Relaxed structures from a DFT study of Hf(OMe)4 adsorbed on 4H-SiC(0001), with one OH on each top Si atom

They can include metastable forms and reference structures, such as a clean host or a free molecule. Learned potentials proposed many of the starting structures, and made any amorphous part.

A slab (C52H36HfO16Si48), relaxed in r2SCAN+rVV10 with the first 36 atoms held:
153
Lattice="10.6518 0 0 -5.3259 9.2248 0 0 0 35" pbc="T T F"
H 0 0 5
H 5.326 0 5
H 2.663 1.538 5
H 7.989 1.538 5
H 0 3.075 5
H 5.326 3.075 5
H -2.663 4.613 5
H 2.663 4.613 5
H 0 6.15 5
H 5.326 6.15 5
H -2.663 7.688 5
H 2.663 7.688 5
C 0 0 6.098
C 5.326 0 6.098
C 2.663 1.537 6.098
C 7.989 1.537 6.098
C 0 3.075 6.098
C 5.326 3.075 6.098
C -2.663 4.612 6.098
C 2.663 4.612 6.098
C 0 6.15 6.098
C 5.326 6.15 6.098
C -2.663 7.687 6.098
C 2.663 7.687 6.098
Si 3.551 0 6.729
Si 8.877 0 6.729
Si 0.888 1.537 6.729
Si 6.213 1.537 6.729
Si -1.775 3.075 6.729
Si 3.551 3.075 6.729
Si 0.888 4.612 6.729
Si 6.213 4.612 6.729
Si -1.775 6.15 6.729
Si 3.551 6.15 6.729
Si -4.438 7.687 6.729
Si 0.888 7.687 6.729
C 3.55 0 8.617
C 8.877 -0.001 8.617
C 0.888 1.538 8.618
C 6.214 1.537 8.616
C -1.775 3.075 8.617
C 3.55 3.075 8.618
C 0.888 4.612 8.618
C 6.214 4.612 8.616
C 3.551 6.15 8.617
C -1.775 6.151 8.617
C -4.438 7.688 8.617
C 0.888 7.687 8.617
Si 0.001 0.001 9.247
Si 5.326 0 9.245
Si 2.663 1.537 9.247
Si 7.99 1.537 9.246
Si -0.001 3.075 9.247
Si 5.326 3.075 9.243
Si -2.662 4.614 9.246
Si 2.663 4.614 9.247
Si 0.001 6.149 9.247
Si 5.326 6.15 9.245
Si -2.664 7.688 9.247
Si 2.662 7.687 9.247
C 0.001 0.001 11.13
C 5.326 0 11.126
C 2.664 1.536 11.134
C 7.991 1.537 11.127
C -0.001 3.075 11.134
C 5.327 3.075 11.123
C -2.661 4.614 11.127
C 2.664 4.614 11.134
C 0.001 6.149 11.13
C 5.326 6.15 11.126
C -2.664 7.688 11.13
C 2.662 7.688 11.129
Si 7.1 0.001 11.765
Si 4.444 1.539 11.761
Si 9.763 1.534 11.768
Si 1.775 3.075 11.755
Si 7.102 3.075 11.758
Si -0.889 4.616 11.768
Si 4.444 4.612 11.762
Si -3.552 6.15 11.765
Si 1.773 6.154 11.771
Si -0.888 7.687 11.762
Si 4.438 7.689 11.762
Si -3.553 9.221 11.772
C 7.101 3.075 13.636
C -0.888 7.685 13.642
C 4.438 7.69 13.642
C 1.773 0.001 13.673
C 7.098 0.002 13.654
C -0.886 1.536 13.666
C 4.445 1.542 13.654
C 1.776 3.075 13.657
C -0.886 4.614 13.666
C 4.444 4.609 13.655
C 7.098 6.149 13.654
C 1.773 6.151 13.671
Si 2.672 1.538 14.231
Si 0.003 3.075 14.232
Si 2.671 4.613 14.23
Si 7.987 1.544 14.266
Si 5.345 3.075 14.287
Si 7.987 4.608 14.267
Si -0.01 6.163 14.296
Si 5.32 6.152 14.261
Si -2.662 7.684 14.274
Si 2.664 7.691 14.274
Si -0.007 9.223 14.261
Si 5.316 9.213 14.298
O 5.225 0.061 15.912
O 2.684 1.637 15.9
O 8.06 1.574 15.913
O 0.127 3.073 15.907
O 5.535 3.073 15.91
O 2.677 4.521 15.899
O -2.594 4.581 15.914
O 5.227 6.09 15.912
O -0.117 6.314 15.916
O 2.644 7.649 15.919
O -2.684 7.723 15.919
O 5.209 9.062 15.919
H 3.329 1.028 16.305
H 7.212 1.819 16.315
H 7.209 4.343 16.317
H 3.314 5.137 16.303
H 5.426 6.946 16.324
H -2.088 7.064 16.309
H 3.243 8.305 16.31
H 0.097 8.43 16.326
H -0.738 3.061 16.354
H 0.221 0.528 16.588
H 4.779 3.07 16.59
H 0.219 5.621 16.583
Hf 1.791 3.078 17.618
O 0.729 1.344 17.815
O 3.817 3.073 17.826
O 0.72 4.805 17.817
H 1.496 6.677 18.227
H -3.809 8.696 18.193
C 1.019 0.294 18.721
C 0.961 5.862 18.73
H 5.373 2.291 18.929
C 4.686 3.145 18.939
H 5.281 4.065 18.894
H 0.009 6.256 19.105
H -5.235 9.136 19.16
H 1.672 0.635 19.529
O 1.853 3.086 19.578
H 1.557 5.524 19.581
H 4.114 3.135 19.869
H -0.045 3.735 20.128
C 0.786 3.117 20.491
H 0.395 2.109 20.674
H 1.126 3.527 21.447

A slab (C52H36HfO16Si48), relaxed in r2SCAN+rVV10 with the first 36 atoms held:
153
Lattice="10.6518 0 0 -5.3259 9.2248 0 0 0 35" pbc="T T F"
H 0 0 5
H 5.326 0 5
H 2.663 1.538 5
H 7.989 1.538 5
H 0 3.075 5
H 5.326 3.075 5
H -2.663 4.613 5
H 2.663 4.613 5
H 0 6.15 5
H 5.326 6.15 5
H -2.663 7.688 5
H 2.663 7.688 5
C 0 0 6.098
C 5.326 0 6.098
C 2.663 1.537 6.098
C 7.989 1.537 6.098
C 0 3.075 6.098
C 5.326 3.075 6.098
C -2.663 4.612 6.098
C 2.663 4.612 6.098
C 0 6.15 6.098
C 5.326 6.15 6.098
C -2.663 7.687 6.098
C 2.663 7.687 6.098
Si 3.551 0 6.729
Si 8.877 0 6.729
Si 0.888 1.537 6.729
Si 6.213 1.537 6.729
Si -1.775 3.075 6.729
Si 3.551 3.075 6.729
Si 0.888 4.612 6.729
Si 6.213 4.612 6.729
Si -1.775 6.15 6.729
Si 3.551 6.15 6.729
Si -4.438 7.687 6.729
Si 0.888 7.687 6.729
C 3.551 0 8.617
C 8.877 0 8.618
C 0.888 1.537 8.617
C 6.214 1.538 8.617
C -1.776 3.075 8.616
C 3.55 3.075 8.617
C 0.888 4.612 8.616
C 6.213 4.612 8.617
C -1.774 6.15 8.616
C 3.551 6.15 8.618
C -4.439 7.687 8.618
C 0.888 7.688 8.617
Si 0.001 0.001 9.246
Si 5.326 0.001 9.247
Si 2.664 1.537 9.247
Si 7.99 1.538 9.246
Si -0.001 3.074 9.245
Si 5.325 3.074 9.247
Si -2.664 4.614 9.245
Si 2.663 4.613 9.246
Si 0.002 6.15 9.245
Si 5.327 6.149 9.246
Si -2.663 7.686 9.246
Si 2.662 7.687 9.246
C 0.001 0.002 11.133
C 5.326 0.002 11.13
C 2.664 1.537 11.13
C 7.99 1.538 11.128
C -0.001 3.073 11.126
C 5.325 3.074 11.13
C -2.664 4.615 11.126
C 2.662 4.614 11.128
C 0.003 6.15 11.126
C 5.327 6.148 11.133
C -2.663 7.686 11.128
C 2.661 7.688 11.133
Si 7.099 0.006 11.764
Si -0.89 1.54 11.77
Si 4.438 1.538 11.772
Si 1.774 3.076 11.761
Si 7.102 3.076 11.761
Si -0.888 4.612 11.759
Si 4.434 4.608 11.764
Si 1.774 6.147 11.77
Si -3.547 6.15 11.77
Si -0.888 7.686 11.761
Si 4.438 7.687 11.751
Si -3.545 9.223 11.764
C 1.772 3.076 13.64
C 7.103 3.077 13.639
C -0.888 4.612 13.638
C -0.887 7.684 13.64
C 4.438 7.688 13.647
C 7.103 0.007 13.658
C 4.438 1.538 13.672
C 9.762 1.535 13.673
C 4.431 4.61 13.658
C 1.779 6.149 13.674
C -3.552 6.153 13.674
C -3.546 9.22 13.658
Si 5.318 6.148 14.229
Si 2.665 7.695 14.229
Si -5.321 9.219 14.229
Si 2.652 1.54 14.267
Si 7.979 1.554 14.294
Si -0.001 3.079 14.268
Si 5.333 3.083 14.267
Si -2.659 4.611 14.268
Si 2.653 4.596 14.295
Si -0.003 6.147 14.268
Si -2.644 7.687 14.295
Si 0.003 9.214 14.267
O 2.547 1.482 15.916
O 7.871 1.718 15.914
O -0.037 3.044 15.914
O 5.336 3.202 15.916
O 2.566 4.421 15.915
O -2.672 4.66 15.914
O 0.045 6.133 15.915
O 5.206 6.212 15.899
O -2.45 7.699 15.915
O 2.774 7.76 15.9
O 5.333 9.091 15.9
O 0.106 9.152 15.916
H 0.677 0.438 16.318
H 2.704 2.352 16.319
H 6.011 2.632 16.319
H 0.527 3.728 16.306
H 8.29 3.828 16.306
H 5.366 5.346 16.319
H -0.83 6.28 16.306
H 1.944 8.057 16.317
H -0.725 8.853 16.32
H 8.251 1.058 16.594
H 2.947 5.08 16.595
H -3.21 7.699 16.595
Hf 4.436 7.689 17.626
O 8.685 0.202 17.794
O 3.475 5.886 17.797
O -4.174 7.752 17.799
H 7.925 1.895 18.671
H 2.416 4.367 18.684
H -2.333 7.571 18.688
C 8.482 0.991 18.944
C 2.898 5.315 18.95
C -3.395 7.534 18.954
H 9.431 1.301 19.396
H 2.138 5.97 19.39
H -3.6 6.555 19.402
O 4.431 7.693 19.547
H 7.905 0.448 19.7
H 3.656 5.112 19.713
H -3.587 8.301 19.711
C 4.421 7.701 20.933
H 3.582 7.111 21.323
H 5.348 7.275 21.335
H 4.324 8.722 21.319

A slab (C48H24O12Si48), relaxed in r2SCAN+rVV10 with the first 36 atoms held:
132
Lattice="10.6518 0 0 -5.3259 9.2248 0 0 0 28" pbc="T T F"
H 0 0 5
H 5.326 0 5
H 2.663 1.538 5
H 7.989 1.538 5
H 0 3.075 5
H 5.326 3.075 5
H -2.663 4.613 5
H 2.663 4.613 5
H 0 6.15 5
H 5.326 6.15 5
H -2.663 7.688 5
H 2.663 7.688 5
C 0 0 6.098
C 5.326 0 6.098
C 2.663 1.537 6.098
C 7.989 1.537 6.098
C 0 3.075 6.098
C 5.326 3.075 6.098
C -2.663 4.612 6.098
C 2.663 4.612 6.098
C 0 6.15 6.098
C 5.326 6.15 6.098
C -2.663 7.687 6.098
C 2.663 7.687 6.098
Si 3.551 0 6.729
Si 8.877 0 6.729
Si 0.888 1.537 6.729
Si 6.213 1.537 6.729
Si -1.775 3.075 6.729
Si 3.551 3.075 6.729
Si 0.888 4.612 6.729
Si 6.213 4.612 6.729
Si -1.775 6.15 6.729
Si 3.551 6.15 6.729
Si -4.438 7.687 6.729
Si 0.888 7.687 6.729
C 3.55 0.002 8.617
C 8.877 -0.001 8.616
C 0.888 1.538 8.618
C 6.214 1.538 8.616
C -1.773 3.075 8.617
C 3.55 3.075 8.618
C 0.888 4.611 8.618
C 6.214 4.612 8.616
C 3.55 6.148 8.617
C -1.775 6.15 8.616
C -4.439 7.687 8.616
C 0.887 7.687 8.616
Si 0.001 0.001 9.245
Si 5.325 0.001 9.244
Si 7.99 1.538 9.244
Si 5.325 3.075 9.245
Si -2.662 4.612 9.244
Si 0.001 6.149 9.245
Si 5.325 6.149 9.244
Si -2.663 7.688 9.244
Si 2.663 7.686 9.244
Si 2.662 1.54 9.251
Si 0.003 3.075 9.251
Si 2.662 4.61 9.251
C 0.001 0.002 11.128
C 5.325 0 11.125
C 2.662 1.54 11.139
C 7.99 1.538 11.125
C 0.004 3.075 11.139
C 5.324 3.075 11.128
C -2.662 4.612 11.125
C 2.662 4.61 11.139
C 0.002 6.148 11.128
C 5.325 6.149 11.125
C -2.662 7.688 11.125
C 2.663 7.686 11.125
Si 7.102 0 11.756
Si -0.889 1.538 11.766
Si 4.439 1.536 11.766
Si 1.776 3.075 11.789
Si 7.1 3.075 11.757
Si -0.889 4.612 11.766
Si 4.439 4.614 11.766
Si -3.55 6.15 11.756
Si 1.776 6.151 11.766
Si -0.887 7.686 11.757
Si 4.439 7.689 11.757
Si -3.55 9.224 11.766
C 7.101 0 13.64
C 7.101 3.075 13.644
C -3.55 6.15 13.64
C -0.887 7.686 13.644
C 4.439 7.688 13.644
C 4.441 1.537 13.659
C 9.763 1.536 13.659
C 1.776 3.075 13.706
C -0.889 4.614 13.659
C 4.44 4.614 13.659
C 1.776 6.152 13.659
C -3.55 9.223 13.659
Si 5.329 -0.001 14.258
Si 2.668 1.529 14.289
Si 7.987 1.536 14.258
Si -0.009 3.075 14.289
Si 5.335 3.075 14.255
Si -2.665 4.614 14.258
Si 2.668 4.62 14.289
Si -0.004 6.157 14.255
Si 5.329 6.151 14.258
Si -2.663 7.684 14.258
Si 2.663 7.69 14.258
Si 5.322 9.217 14.255
O 5.298 0.045 15.909
O 2.67 1.528 15.936
O 8.04 1.54 15.91
O -0.01 3.075 15.936
O 5.472 3.076 15.907
O -2.612 4.612 15.909
O 2.67 4.622 15.936
O 5.3 6.105 15.909
O -0.074 6.277 15.907
O 2.64 7.641 15.91
O -2.687 7.732 15.909
O 5.254 9.096 15.907
H 3.123 0.757 16.312
H 7.174 1.691 16.316
H -0.903 3.066 16.312
H 7.172 4.465 16.315
H 3.11 5.399 16.312
H 5.605 6.93 16.316
H -2.124 7.056 16.315
H 3.203 8.315 16.317
H 0.276 8.445 16.317
H 0.357 0.598 16.381
H 4.628 3.083 16.38
H 0.343 5.543 16.381
